Relaxed point defects in BaCuSF (P4/nmm)

Each is one defect in a periodic cell, named by the atoms that it adds and removes. Nearby atoms may have rearranged, and its site needn't be the most stable one. Unless it was free, the lattice is the bulk crystal's, which may come from another functional.

Ba in place of one S atom (Ba17Cu16F16S15, charge -4), loosely relaxed in r2SCAN:
64
Lattice="-8.1843 -8.1843 0 8.1843 -8.1843 0 0 -8.1843 9.0708" pbc="T T T"
F -0.976 -15.352 0.004
F -5.163 -7.171 0.016
F 1.022 -9.221 0.065
F -1.053 -7.144 0.065
F 3.098 -7.142 0.058
F 1.02 -5.081 0.068
Ba -3.06 -11.256 1.589
Ba 1.014 -11.289 1.582
Ba 5.103 -11.231 1.582
Ba -3.104 -7.178 1.635
Ba 5.147 -7.176 1.616
Ba 1.015 -3.022 1.624
Ba 1.019 -7.164 1.737
Ba 1.013 -15.356 1.838
S -1.143 -13.2 3.031
S 3.162 -13.185 3.004
S -1.155 -17.519 3.078
S -5.015 -9.356 3.068
S -5.139 -13.332 3.179
S -1.011 -9.213 3.179
S 3.024 -9.203 3.178
S -1.024 -5.135 3.181
Cu -0.888 -19.412 4.438
Cu 5.017 -13.367 4.438
Cu -5.204 -11.263 4.444
Cu -0.875 -11.336 4.445
Cu 2.97 -11.312 4.432
Cu -3.101 -9.149 4.431
Cu 5.1 -9.121 4.442
Cu -3.029 -13.4 4.451
Cu 0.996 -9.19 4.503
Cu -0.928 -7.174 4.525
Cu 3.077 -7.177 4.514
Cu 1.004 -5.152 4.5
Cu 1.02 -17.023 4.839
Cu -0.755 -15.236 4.902
Cu 2.782 -15.226 4.912
Cu 1.013 -13.495 4.927
S 5.254 -15.347 5.727
S -3.042 -11.277 5.675
S 5.106 -11.258 5.675
S 1.034 -19.6 5.814
S -3.17 -15.35 5.787
S 1.038 -11.108 5.823
S 1.053 -7.169 5.816
Ba -1.174 -17.569 7.209
Ba 3.247 -17.575 7.191
Ba 1.023 -15.359 7.293
Ba -1.191 -13.122 7.311
Ba 3.25 -13.12 7.296
Ba -0.991 -21.537 7.351
Ba -5.138 -17.355 7.375
Ba -5.142 -13.344 7.371
Ba -0.997 -9.165 7.36
F -3.008 -21.501 9.037
F -1.016 -19.483 9.003
F 3.056 -19.471 9.007
F -3.086 -17.384 9.023
F 5.142 -17.373 9.007
F -1.02 -11.186 9.046
F 1.021 -21.553 9.062
F -5.124 -19.379 9.05
F -7.162 -17.337 9.069
F -3.123 -13.312 9.055

Ba in place of one S atom (Ba17Cu16F16S15, charge +3, atomic moments summing to 0.5 μB), loosely relaxed in r2SCAN:
64
Lattice="-8.1843 -8.1843 0 8.1843 -8.1843 0 0 -8.1843 9.0708" pbc="T T T"
F -3.067 -13.246 0.045
F -3.07 -9.263 0.046
F 5.118 -9.263 0.045
F -3.07 -5.062 0.045
F -1.026 -15.347 0.096
F 1.021 -13.303 0.091
F -1.075 -11.266 0.054
F 3.117 -11.265 0.055
F -5.068 -11.242 0.056
F -7.163 -9.206 0.09
F -5.113 -7.162 0.099
F -1.074 -3.057 0.055
Ba 1.022 -11.165 1.533
Ba -2.962 -7.162 1.504
Ba 1.02 -7.161 1.455
Ba 5.006 -7.16 1.504
Ba 1.023 -3.155 1.532
Ba 1.021 -15.348 1.661
Ba -3.072 -11.254 1.75
Ba 5.113 -11.254 1.752
S -5.16 -13.351 3.155
S -0.976 -9.154 3.154
S 3.021 -9.152 3.15
S -0.977 -5.165 3.161
S -0.961 -17.328 3.459
S -0.952 -13.359 3.459
S 3.007 -13.362 3.455
S -5.172 -9.141 3.457
Cu 1.03 -18.063 4.391
Cu -1.713 -15.34 4.354
Cu 3.767 -15.34 4.357
Cu 1.034 -12.624 4.408
Cu 5.321 -13.324 4.547
Cu -2.857 -9.178 4.539
Cu 4.899 -9.17 4.546
Cu 1.022 -9.109 4.522
Cu -0.963 -7.159 4.527
Cu 3.004 -7.159 4.53
Cu 1.024 -5.215 4.531
Cu -3.282 -13.332 4.556
Cu -5.15 -11.489 4.566
Cu 7.199 -11.475 4.564
Cu -0.979 -11.027 4.562
Cu 3.028 -11.012 4.566
Ba 1.025 -15.346 5.476
S -3.067 -11.252 5.733
S 5.111 -11.248 5.733
S 1.024 -7.164 5.874
S 1.026 -19.622 5.959
S -3.216 -15.345 5.974
S 5.262 -15.346 5.98
S 1.025 -11.062 5.966
Ba -1.168 -17.556 7.398
Ba 3.214 -17.558 7.397
Ba -1.165 -13.135 7.399
Ba 3.217 -13.13 7.4
Ba -0.993 -21.521 7.519
Ba -5.145 -17.356 7.525
Ba -5.146 -13.338 7.524
Ba -0.989 -9.172 7.52
F 1.023 -17.368 8.806
F -0.978 -15.346 8.779
F 3.024 -15.346 8.775
F 1.024 -13.324 8.808

Ba in place of one S atom (Ba17Cu16F16S15, charge +1, atomic moments summing to 0.5 μB), loosely relaxed in r2SCAN:
64
Lattice="-8.1843 -8.1843 0 8.1843 -8.1843 0 0 -8.1843 9.0708" pbc="T T T"
F -2.984 -13.271 0.034
F -1.051 -11.294 0.016
F 3.097 -11.306 0.022
F -5.088 -11.2 0.023
F -7.162 -9.183 0.002
F -3.147 -9.234 0.029
F 5.199 -9.235 0.037
F -3.148 -5.09 0.025
F -1.047 -3.026 0.017
Ba 1.025 -11.27 1.591
Ba -3.102 -7.159 1.607
Ba 5.149 -7.163 1.622
Ba 1.021 -3.053 1.594
Ba 1.022 -15.343 1.686
Ba -3.068 -11.251 1.722
Ba 5.119 -11.255 1.718
Ba 1.023 -7.16 1.823
S -5.14 -13.307 3.2
S -0.998 -9.196 3.206
S 3.042 -9.199 3.201
S -0.996 -5.129 3.208
S -1.039 -17.391 3.281
S -1.041 -13.298 3.276
S 3.093 -13.301 3.267
S -5.094 -9.202 3.27
Cu -0.911 -19.483 4.483
Cu -3.111 -17.265 4.468
Cu -3.113 -13.427 4.47
Cu 5.158 -13.43 4.472
Cu -7.153 -13.186 4.519
Cu -5.218 -11.287 4.48
Cu -0.909 -11.208 4.479
Cu 2.964 -11.22 4.479
Cu 1.03 -9.325 4.526
Cu -3.03 -9.077 4.47
Cu -1.104 -7.166 4.542
Cu 1.029 -17.144 4.628
Cu -5.079 -15.347 4.555
Cu 1.029 -13.53 4.619
Cu -0.672 -15.34 4.705
Cu 2.725 -15.338 4.681
S -3.067 -11.254 5.654
S 5.115 -11.253 5.656
S 1.009 -7.162 5.731
S 1.027 -19.346 5.852
S -3.129 -15.346 5.861
S 5.146 -15.346 5.874
S 1.027 -11.341 5.855
Ba -1.332 -17.634 7.347
Ba -0.961 -21.521 7.417
Ba 3.381 -17.647 7.366
Ba -5.176 -17.349 7.418
Ba 1.033 -15.343 7.402
Ba -5.177 -13.341 7.418
Ba -1.331 -13.052 7.352
Ba 3.378 -13.043 7.365
Ba -0.965 -9.17 7.423
F 1.027 -17.388 8.921
F -1.054 -15.344 8.936
F 3.118 -15.345 8.943
F 1.028 -13.301 8.923
F -0.994 -23.527 9.064
F 1.021 -21.505 9.069
F -5.148 -15.345 9.064

Ba in place of one S atom (Ba17Cu16F16S15, charge -1, atomic moments summing to 0.5 μB), loosely relaxed in r2SCAN:
64
Lattice="-8.1843 -8.1843 0 8.1843 -8.1843 0 0 -8.1843 9.0708" pbc="T T T"
F -0.97 -15.353 0.039
F 1.028 -13.357 0.035
F -7.165 -9.162 0.035
F -5.163 -7.162 0.04
F -2.981 -13.275 0.088
F -1.055 -11.333 0.079
F -5.091 -11.167 0.095
F -3.145 -9.238 0.09
Ba 5.103 -11.239 1.485
Ba 1.054 -11.266 1.578
Ba 5.128 -7.198 1.586
Ba -3.083 -7.131 1.595
Ba 0.989 -3.059 1.595
Ba 1.026 -7.164 1.681
Ba -3.07 -11.256 1.791
Ba 1.026 -15.353 1.863
S -1.168 -17.532 3.007
S 3.203 -13.155 2.991
S -1.013 -5.131 3.148
S -5.156 -13.348 3.164
S -0.983 -9.175 3.163
S 3.046 -9.194 3.15
S -1.025 -13.307 3.364
S -5.12 -9.226 3.386
Cu -3.158 -13.469 4.442
Cu 5.106 -13.27 4.428
Cu -5.267 -11.37 4.431
Cu 3.067 -11.251 4.434
Cu 7.155 -11.264 4.437
Cu -0.846 -11.171 4.439
Cu 5.112 -9.186 4.431
Cu -2.976 -9.033 4.42
Cu 1.058 -9.198 4.504
Cu 3.069 -7.209 4.503
Cu -0.973 -7.125 4.506
Cu 0.966 -5.136 4.508
Cu 0.657 -17.366 4.771
Cu -0.957 -15.62 4.777
Cu 3.047 -14.948 4.808
Cu 1.319 -13.338 4.781
S -3.054 -11.264 5.626
S 5.11 -11.245 5.731
S 0.969 -19.54 5.812
S -3.171 -15.402 5.823
S 5.235 -15.282 5.795
S 1.079 -11.16 5.824
S 1.036 -7.168 5.792
Ba 3.286 -17.597 7.114
Ba 1.034 -15.367 7.168
Ba -1.239 -13.092 7.175
Ba -0.98 -21.531 7.447
Ba -1.25 -17.612 7.437
Ba -5.169 -13.356 7.402
Ba -0.967 -9.152 7.399
Ba -5.152 -17.349 7.452
Ba 3.296 -13.071 7.458
F 3.052 -19.43 8.929
F 5.114 -17.373 8.93
F 1.034 -17.381 8.988
F 3.077 -15.359 8.972
F -1.023 -15.319 8.973
F -3.081 -13.308 8.958
F 1.006 -13.307 8.983
F -1.013 -11.244 8.955

Ba in place of one S atom (Ba17Cu16F16S15, charge -3, atomic moments summing to 0.5 μB), loosely relaxed in r2SCAN:
64
Lattice="-8.1843 -8.1843 0 8.1843 -8.1843 0 0 -8.1843 9.0708" pbc="T T T"
F -0.972 -15.393 0.017
F -5.097 -11.165 0.036
F -7.146 -9.189 0.013
F -5.139 -7.198 0.016
F 3.08 -7.09 0.009
F -1.04 -7.06 0.057
F -3.198 -5.11 0.054
F 1.029 -5.024 0.064
F -1.028 -2.922 0.097
Ba 1.031 -11.281 1.509
Ba -2.996 -11.23 1.574
Ba 5.042 -11.192 1.611
Ba -3.082 -7.213 1.636
Ba 5.13 -7.21 1.588
Ba 1.03 -7.183 1.742
Ba 1.046 -3.013 1.722
Ba 1.036 -15.369 1.781
S -1.14 -13.249 2.957
S 3.173 -13.239 3.017
S -5.103 -13.404 3.138
S -1.017 -5.212 3.145
S -4.923 -9.404 3.219
S -0.929 -9.271 3.17
S 3.017 -9.246 3.177
S -1.119 -17.556 3.282
Cu -5.112 -11.427 4.399
Cu 7.214 -11.436 4.425
Cu -2.922 -9.129 4.394
Cu 5.014 -9.104 4.413
Cu 5.048 -13.365 4.477
Cu -3.042 -13.305 4.463
Cu -0.869 -11.492 4.495
Cu 2.904 -11.418 4.474
Cu 1.031 -9.27 4.497
Cu -0.94 -7.231 4.522
Cu 3.061 -7.196 4.516
Cu 1.028 -5.265 4.499
Cu 0.801 -16.558 4.727
Cu 2.777 -14.925 4.808
Cu -0.972 -14.798 4.904
Cu 0.928 -13.371 5.056
S -2.97 -11.297 5.712
S 5.052 -11.297 5.679
S 1.044 -19.686 5.754
S -3.158 -15.343 5.781
S 5.261 -15.344 5.753
S 1.058 -7.241 5.816
S 1.042 -11.157 5.892
Ba 3.197 -17.581 6.923
Ba -1.155 -17.629 7.026
Ba -0.949 -21.587 7.352
Ba -5.128 -17.354 7.397
Ba 1.009 -15.393 7.366
Ba -5.156 -13.364 7.369
Ba 3.289 -13.111 7.428
Ba -0.999 -9.17 7.386
Ba -1.225 -13.066 7.545
F -0.995 -19.469 8.906
F 3.05 -19.418 8.905
F 5.06 -17.381 8.929
F -3.009 -17.379 8.956
F 1.038 -21.578 9.056
F -2.952 -21.508 9.052
F 0.983 -17.395 9.059

Ba in place of one Cu atom (Ba17Cu15F16S16, charge +1), loosely relaxed in r2SCAN:
64
Lattice="-8.1843 -8.1843 0 8.1843 -8.1843 0 0 -8.1843 9.0708" pbc="T T T"
F -0.989 -15.352 0.006
F 1.009 -13.302 0.015
F -3.076 -9.205 0.025
F -1.038 -7.173 0.023
F 3.07 -3.074 0.002
F -7.107 -9.228 0.076
F -5.115 -7.166 0.065
F -3.101 -5.089 0.051
Ba 5.16 -11.095 1.512
Ba 0.96 -15.348 1.592
Ba -3.055 -11.273 1.632
Ba 1 -11.212 1.6
Ba 1.041 -7.181 1.609
Ba 5.097 -7.153 1.58
Ba -3.003 -7.146 1.582
Ba 1.014 -3.162 1.615
S 3.218 -12.942 2.918
S -5.182 -9.495 3.148
S -5.122 -13.362 3.19
S -1.1 -13.306 3.162
S -0.966 -9.208 3.193
S 3.087 -9.147 3.196
S -1.036 -17.354 3.264
S -1.008 -5.15 3.281
Cu 5.175 -12.71 4.222
Cu 0.974 -17.789 4.349
Cu -0.993 -19.408 4.53
Cu -1.19 -15.336 4.548
Ba 3.112 -15.203 4.532
Cu -3.115 -13.359 4.531
Cu 3.059 -11.146 4.497
Cu 1.067 -9.173 4.506
Cu 5.079 -9.179 4.52
Cu 3.071 -7.162 4.53
Cu 1.077 -5.177 4.539
Cu -5.103 -11.439 4.556
Cu -1.042 -11.236 4.558
Cu -0.926 -7.174 4.56
Cu -2.689 -9.301 4.716
Cu 0.483 -13.245 4.788
S -3.086 -11.307 5.829
S 1.07 -11.261 5.781
S 1.024 -19.51 5.881
S -3.134 -15.344 5.879
S 5.101 -11.19 5.896
S 1.081 -7.186 5.864
S 0.715 -15.262 6.015
S 5.42 -15.527 6.068
Ba -1.004 -21.484 7.424
Ba -1.058 -17.411 7.444
Ba 3.069 -17.444 7.444
Ba -5.107 -17.37 7.464
Ba -5.132 -13.323 7.48
Ba -1.128 -13.289 7.509
Ba 3.054 -13.23 7.515
Ba -0.88 -9.253 7.478
F 3.061 -19.399 9.024
F 1.018 -17.382 9.032
F 5.144 -17.329 8.961
F 3.059 -15.349 9.012
F 1.003 -13.33 9.041
F -1.039 -19.447 9.057
F 5.116 -13.296 9.051
F -0.979 -11.26 9.067

Cu in place of one F atom (Ba16Cu17F15S16, charge +2), relaxed in r2SCAN:
64
Lattice="-8.1843 -8.1843 0 8.1843 -8.1843 0 0 -8.1843 9.0708" pbc="T T T"
F -3.057 -13.285 0.004
F -1.007 -11.265 0.013
F 1.029 -9.213 0.038
F 5.126 -9.221 0.004
F -3.17 -9.094 0.009
F -6.925 -8.869 0.001
F 3.078 -7.16 0.028
F -3.171 -5.229 0.007
F 1.028 -5.109 0.039
F -1.01 -3.057 0.014
F -1.01 -7.161 0.065
Ba 1.051 -11.296 1.597
Ba 5.104 -11.276 1.635
Ba -3.08 -11.231 1.633
Ba 5.149 -7.161 1.588
Ba 1.051 -3.026 1.595
Ba -2.984 -7.161 1.744
Ba 1.052 -7.161 1.679
Ba 0.959 -15.344 2.024
S 3.081 -13.321 3.243
S -5.103 -9.183 3.242
S -1.026 -17.404 3.25
S -5.11 -13.281 3.283
S -1.027 -13.285 3.251
S -1.009 -9.209 3.273
S 3.075 -9.225 3.285
S -1.01 -5.114 3.272
Cu -0.988 -19.405 4.529
Cu -3.017 -17.359 4.493
Cu -4.93 -15.346 4.466
Cu -3.022 -13.333 4.494
Cu 5.095 -13.307 4.537
Cu -7.174 -13.15 4.475
Cu -0.99 -11.285 4.531
Cu 3.047 -11.325 4.516
Cu -5.136 -11.179 4.512
Cu 1.012 -9.365 4.483
Cu -3.088 -9.203 4.537
Cu 1.036 -17.477 4.593
Cu -1.117 -15.343 4.604
Cu 3.15 -15.343 4.612
Cu 1.035 -13.214 4.594
Cu -1.058 -7.161 4.552
S 1.078 -7.162 5.741
S 1.016 -15.346 5.766
S 5.129 -11.262 5.794
S -3.055 -11.247 5.794
S 1.021 -19.423 5.892
S -3.059 -15.346 5.904
S 5.138 -15.347 5.87
S 1.021 -11.272 5.897
Ba -5.017 -17.534 7.26
Ba -5.018 -13.158 7.259
Ba -1.109 -21.391 7.378
Ba -1.11 -9.301 7.378
Ba -1.011 -17.36 7.49
Ba 3.053 -17.369 7.467
Ba -1.012 -13.332 7.491
Ba 3.053 -13.323 7.468
Cu -7.205 -15.349 7.881
F -0.881 -23.531 9.023
F 3.07 -19.464 9.043
F 3.071 -11.228 9.043
F 1.258 -21.825 9.07

Cu in place of one F atom (Ba16Cu17F15S16, charge +1, atomic moments summing to 0.5 μB), loosely relaxed in r2SCAN:
64
Lattice="-8.1843 -8.1843 0 8.1843 -8.1843 0 0 -8.1843 9.0708" pbc="T T T"
F -3.049 -13.302 0.009
F -5.094 -11.285 0.018
F -1.028 -11.24 0.01
F 3.089 -11.222 0.018
F -3.122 -9.158 0.015
F 1.032 -9.195 0.017
F 5.135 -9.205 0.01
F -1.02 -7.161 0.042
F 3.083 -7.161 0.034
F -3.123 -5.166 0.015
F 1.032 -5.128 0.016
F -1.028 -3.083 0.009
Ba 1.028 -11.259 1.612
Ba 5.146 -7.161 1.615
Ba 1.028 -3.063 1.611
Ba 5.125 -11.257 1.656
Ba -3.059 -11.25 1.656
Ba -3.044 -7.162 1.672
Ba 1.038 -7.161 1.672
Ba 0.965 -15.345 1.863
S 3.069 -13.322 3.225
S -5.114 -9.184 3.223
S -1.017 -17.395 3.251
S -5.109 -13.289 3.287
S -1.018 -13.296 3.252
S -1.02 -9.201 3.257
S 3.075 -9.217 3.288
S -1.02 -5.121 3.257
Cu -0.978 -19.417 4.538
Cu -3.027 -17.359 4.517
Cu -5.013 -15.346 4.521
Cu -3.029 -13.335 4.519
Cu 5.092 -13.328 4.529
Cu -7.172 -13.183 4.499
Cu -0.977 -11.273 4.54
Cu 3.062 -11.323 4.517
Cu -5.121 -11.18 4.516
Cu 1.011 -9.328 4.501
Cu -3.092 -9.181 4.531
Cu -1.12 -7.161 4.518
Cu 1.038 -17.425 4.564
Cu -1.081 -15.347 4.593
Cu 3.102 -15.346 4.575
Cu 1.033 -13.267 4.565
S 1.003 -7.162 5.748
S 1.02 -15.346 5.801
S 5.149 -11.275 5.782
S -3.035 -11.233 5.783
S 1.037 -19.408 5.861
S -3.064 -15.346 5.885
S 5.106 -15.346 5.865
S 1.036 -11.285 5.863
Ba -5.011 -17.571 7.326
Ba -5.013 -13.12 7.325
Ba -1.049 -21.434 7.421
Ba -1.05 -9.257 7.422
Ba -1.008 -17.374 7.471
Ba 3.071 -17.36 7.46
Ba -1.009 -13.318 7.471
Ba 3.071 -13.332 7.459
Cu -6.811 -15.345 7.911
F -0.913 -23.53 9.044
F 1.066 -21.53 9.067
F -7.116 -17.345 9.064

Cu in place of one S atom (Ba16Cu17F16S15, charge +1), loosely relaxed in r2SCAN:
64
Lattice="-8.1843 -8.1843 0 8.1843 -8.1843 0 0 -8.1843 9.0708" pbc="T T T"
F -1.019 -15.343 0.04
F -3.068 -13.286 0.015
F 1.023 -13.3 0.036
F -1.034 -11.251 0.014
F 3.078 -11.252 0.015
F -5.107 -11.249 0.016
F -7.16 -9.203 0.034
F -3.069 -9.221 0.015
F 5.117 -9.216 0.015
F -5.119 -7.16 0.034
F -3.068 -5.099 0.014
F -1.033 -3.066 0.015
Ba 1.025 -11.23 1.612
Ba -3.047 -7.158 1.599
Ba 1.025 -7.161 1.595
Ba 5.09 -7.159 1.606
Ba 1.024 -3.088 1.612
Ba 1.025 -15.346 1.676
Ba -3.071 -11.253 1.661
Ba 5.114 -11.254 1.659
S -5.122 -13.309 3.22
S -1.009 -9.194 3.22
S 3.058 -9.194 3.222
S -1.014 -5.125 3.221
S -1.013 -17.384 3.306
S -1.016 -13.306 3.305
S 3.061 -13.308 3.31
S -5.122 -9.199 3.308
Cu 1.025 -17.572 4.477
Cu -1.209 -15.344 4.465
Cu 3.248 -15.345 4.471
Cu -3.138 -13.314 4.541
Cu 5.187 -13.319 4.537
Cu 1.021 -13.124 4.477
Cu -1.019 -11.179 4.549
Cu 3.064 -11.179 4.547
Cu -2.992 -9.19 4.531
Cu 5.049 -9.196 4.533
Cu -1.016 -7.159 4.532
Cu 3.057 -7.158 4.534
Cu 1.023 -5.135 4.545
Cu -5.12 -11.329 4.55
Cu 7.162 -11.325 4.55
Cu 1.025 -9.189 4.552
Cu 1.018 -15.347 5.458
S -3.068 -11.252 5.828
S 5.115 -11.254 5.829
S 1.024 -7.159 5.837
S 1.023 -19.455 5.863
S -3.084 -15.347 5.875
S 5.129 -15.348 5.877
S 1.025 -11.238 5.863
Ba -1.051 -17.413 7.421
Ba 3.098 -17.418 7.419
Ba -1.051 -13.273 7.423
Ba 3.1 -13.269 7.42
Ba -1.014 -21.496 7.468
Ba -5.123 -17.379 7.466
Ba -5.122 -13.311 7.469
Ba -1.013 -9.195 7.467
F 1.024 -17.387 9.017
F -1.012 -15.345 9.018
F 3.062 -15.344 9.014
F 1.024 -13.305 9.018

Cu in place of one S atom (Ba16Cu17F16S15, charge -1), relaxed in r2SCAN:
64
Lattice="-8.1843 -8.1843 0 8.1843 -8.1843 0 0 -8.1843 9.0708" pbc="T T T"
F -0.982 -15.33 0.1
F 1.012 -13.335 0.095
F 3.082 -11.307 0.107
F -7.147 -9.168 0.096
F 5.171 -9.218 0.106
F -5.153 -7.172 0.092
F -3.122 -5.096 0.104
F -1.039 -3.013 0.103
Ba -3.073 -11.262 1.413
Ba 1.003 -11.246 1.649
Ba -3.068 -7.176 1.647
Ba 1.028 -7.159 1.561
Ba 5.108 -7.137 1.647
Ba 1.045 -3.079 1.644
Ba 5.113 -11.251 1.775
Ba 1.028 -15.339 1.871
S -1.186 -13.128 3.057
S -4.947 -9.367 3.053
S -5.147 -13.325 3.179
S -0.997 -9.176 3.181
S 3.042 -9.174 3.208
S -0.992 -5.144 3.204
S -1.007 -17.386 3.41
S 3.06 -13.295 3.41
Cu 5.191 -13.363 4.514
Cu -3.146 -13.2 4.488
Cu -5.024 -11.329 4.501
Cu 7.21 -11.333 4.527
Cu -1.115 -11.168 4.508
Cu 3.026 -11.166 4.529
Cu -2.994 -9.307 4.493
Cu 5.047 -9.15 4.517
Cu 1.01 -9.13 4.527
Cu -0.943 -7.173 4.536
Cu 2.99 -7.143 4.535
Cu 1.035 -5.197 4.531
Cu 1.486 -17.542 4.734
Cu 0.552 -13.147 4.744
Cu 3.218 -15.839 4.774
Cu -1.169 -14.866 4.757
Cu 1.022 -15.344 5.492
S 1.071 -19.553 5.826
S 5.235 -15.392 5.826
S -3.185 -15.298 5.827
S 5.121 -11.255 5.832
S 0.977 -11.133 5.828
S -3.07 -11.255 5.894
S 1.025 -7.162 5.891
Ba -0.954 -17.319 7.238
Ba 3.003 -13.374 7.23
Ba -1.007 -21.5 7.463
Ba 3.148 -17.472 7.544
Ba -5.132 -17.376 7.46
Ba -5.146 -13.331 7.517
Ba -1.101 -13.224 7.541
Ba -0.99 -9.17 7.517
F 5.06 -13.356 8.946
F 3.014 -11.311 8.947
F -0.972 -19.38 8.952
F 1.018 -17.397 9.023
F -3.016 -17.339 8.955
F -1.03 -15.351 9.027
F 3.076 -15.343 9.021
F 1.028 -13.298 9.019

Cu in place of one S atom (Ba16Cu17F16S15, charge -3), relaxed in r2SCAN:
64
Lattice="-8.1843 -8.1843 0 8.1843 -8.1843 0 0 -8.1843 9.0708" pbc="T T T"
F -3.013 -13.352 0.024
F -5.166 -11.174 0.021
F 3.084 -7.19 0.025
F -3.123 -5.164 0.002
F -1.011 -3.02 0.015
F -0.987 -15.363 0.102
F 1.012 -13.378 0.076
F -7.171 -9.169 0.082
F -5.182 -7.191 0.084
F 1.001 -5.109 0.061
Ba -3.041 -11.218 1.516
Ba 1.01 -11.264 1.589
Ba 5.079 -11.239 1.571
Ba -3.08 -7.215 1.646
Ba 1 -7.223 1.589
Ba 5.124 -7.203 1.714
Ba 0.997 -3.051 1.705
Ba 0.994 -15.397 1.96
S -1.201 -13.173 2.984
S 3.222 -13.244 2.962
S -4.989 -9.41 3.122
S -1.201 -17.6 3.168
S -5.161 -13.362 3.159
S -1.004 -9.235 3.188
S 3.001 -9.23 3.191
S -1.012 -5.208 3.157
Cu -3.138 -13.198 4.493
Cu 5.197 -13.221 4.497
Cu -5.053 -11.35 4.502
Cu 7.177 -11.346 4.484
Cu -3.031 -9.214 4.474
Cu 5.034 -9.21 4.472
Cu 1.003 -9.124 4.482
Cu -0.942 -7.216 4.54
Cu 2.954 -7.207 4.526
Cu 1.009 -5.262 4.49
Cu 3.036 -11.582 4.602
Cu -0.986 -11.429 4.554
Cu 1.434 -17.544 4.749
Cu -1.037 -14.656 4.805
Cu 3.098 -14.663 4.879
Cu 1.046 -13.203 5.092
Cu 1.012 -15.444 5.562
S -3.213 -15.318 5.74
S 1.012 -19.663 5.785
S 5.23 -15.347 5.761
S 5.072 -11.266 5.844
S 1.008 -11.057 5.848
S -3.047 -11.244 5.857
S 1.008 -7.185 5.896
Ba -0.981 -17.352 7.154
Ba 3.095 -17.351 7.329
Ba -5.144 -17.349 7.435
Ba -0.993 -21.534 7.459
Ba -5.166 -13.353 7.457
Ba -1.061 -13.274 7.528
Ba -1 -9.161 7.466
Ba 3.095 -13.26 7.586
F -0.984 -19.397 8.946
F 3.032 -19.425 8.988
F -3.043 -17.35 8.953
F 1.016 -17.393 8.968
F 5.122 -17.35 9.04
F -1.033 -15.394 9.026

Cu in place of one S atom (Ba16Cu17F16S15, charge -2, atomic moments summing to 0.4 μB), loosely relaxed in r2SCAN:
64
Lattice="-8.1843 -8.1843 0 8.1843 -8.1843 0 0 -8.1843 9.0708" pbc="T T T"
F 3.036 -11.318 0.03
F 3.109 -7.153 0.041
F -3.138 -5.15 0.036
F 1.023 -5.078 0.038
F -0.988 -15.335 0.084
F 1.018 -13.356 0.081
F -7.148 -9.179 0.075
F 5.146 -9.232 0.076
F -5.173 -7.172 0.073
F -1.05 -3.042 0.074
Ba -3.048 -11.251 1.396
Ba 0.987 -11.26 1.627
Ba -3.08 -7.206 1.62
Ba 1.009 -7.179 1.573
Ba 5.06 -11.312 1.697
Ba 5.127 -7.179 1.691
Ba 1.01 -3.064 1.686
Ba 0.989 -15.387 1.906
S -1.19 -13.118 3.022
S -4.928 -9.414 2.984
S -1.176 -17.555 3.188
S -5.149 -13.346 3.18
S -1.017 -9.207 3.186
S 2.997 -9.233 3.202
S -1.04 -5.196 3.198
S 3.016 -13.364 3.426
Cu 5.145 -13.347 4.549
Cu -3.128 -13.171 4.47
Cu -5.01 -11.317 4.493
Cu 7.19 -11.339 4.492
Cu -1.1 -11.2 4.506
Cu -3.1 -9.238 4.496
Cu 5.045 -9.194 4.481
Cu 0.98 -9.133 4.521
Cu -0.94 -7.203 4.527
Cu 2.977 -7.186 4.526
Cu 1.002 -5.168 4.503
Cu 3.043 -11.223 4.555
Cu 1.663 -17.393 4.724
Cu -1.087 -14.785 4.749
Cu 0.707 -13.129 4.727
Cu 3.22 -15.503 4.763
Cu 1.031 -15.314 5.641
S 1.069 -19.509 5.74
S -3.167 -15.319 5.742
S 5.112 -11.278 5.838
S 0.993 -11.123 5.848
S 5.265 -15.399 5.851
S -3.059 -11.245 5.888
S 1.022 -7.156 5.877
Ba -0.894 -17.259 7.151
Ba 3.032 -13.33 7.349
Ba -0.993 -21.494 7.448
Ba -5.113 -17.369 7.448
Ba 3.137 -17.416 7.52
Ba -5.148 -13.34 7.457
Ba -1.062 -13.246 7.523
Ba -1.002 -9.186 7.52
F -0.952 -19.361 8.903
F -2.987 -17.337 8.907
F 1.016 -17.41 9.035
F -1.04 -15.361 9.042
F 5.11 -13.374 8.988
F 3.009 -11.267 8.993

Cu in place of one Ba atom (Ba15Cu17F16S16, charge -1), loosely relaxed in r2SCAN:
64
Lattice="-8.1843 -8.1843 0 8.1843 -8.1843 0 0 -8.1843 9.0708" pbc="T T T"
F -3.076 -13.285 -0.001
F -1.013 -11.264 0.023
F 3.06 -11.264 0.023
F -5.12 -11.234 0.023
F 1.023 -9.244 0.028
F 1.024 -5.079 0.029
F -1.016 -3.049 0.024
F -0.922 -15.338 0.095
F 1.029 -13.432 0.123
F -7.157 -9.057 0.129
F -5.214 -7.152 0.094
Cu 1.025 -15.339 1.392
Ba -3.148 -7.159 1.62
Ba 1.025 -7.161 1.618
Ba 5.191 -7.156 1.625
Ba 1.023 -11.349 1.677
Ba 5.112 -11.251 1.661
Ba -3.066 -11.249 1.661
Ba 1.023 -2.964 1.659
S -5.114 -13.308 3.245
S -1.027 -9.192 3.242
S 3.073 -9.192 3.245
S -1.023 -5.126 3.245
S -1.067 -17.44 3.287
S -1.06 -13.253 3.288
S 3.114 -13.252 3.289
S -5.069 -9.259 3.286
Cu 1.027 -16.631 3.728
Cu 1.03 -14.082 3.726
Cu -1.079 -15.352 4.51
Cu 3.141 -15.357 4.511
Cu -5.115 -15.342 4.549
Cu -7.16 -13.296 4.546
Cu 1.025 -9.203 4.544
Cu -1.02 -7.159 4.549
Cu -0.962 -19.453 4.593
Cu -3.116 -13.294 4.566
Cu 5.169 -13.306 4.568
Cu -5.179 -11.269 4.592
Cu -0.964 -11.236 4.594
Cu 3.009 -11.237 4.593
Cu -3.016 -9.197 4.571
Cu 5.066 -9.204 4.571
S 5.117 -11.253 5.846
S -3.069 -11.248 5.845
S 1.026 -7.156 5.829
S 1.025 -19.549 5.894
S -3.084 -15.343 5.869
S 1.025 -15.349 5.859
S 5.138 -15.343 5.877
S 1.023 -11.128 5.893
Ba -1.004 -17.407 7.421
Ba 3.055 -17.404 7.42
Ba -0.997 -13.271 7.418
Ba 3.048 -13.274 7.416
Ba -0.974 -21.531 7.51
Ba -5.169 -17.343 7.509
Ba -5.156 -13.345 7.507
Ba -0.962 -9.16 7.51
F -3.062 -17.398 9.068
F 5.111 -17.398 9.07
F -1.033 -15.342 9.06
F 3.081 -15.342 9.061
F -3.059 -13.286 9.069
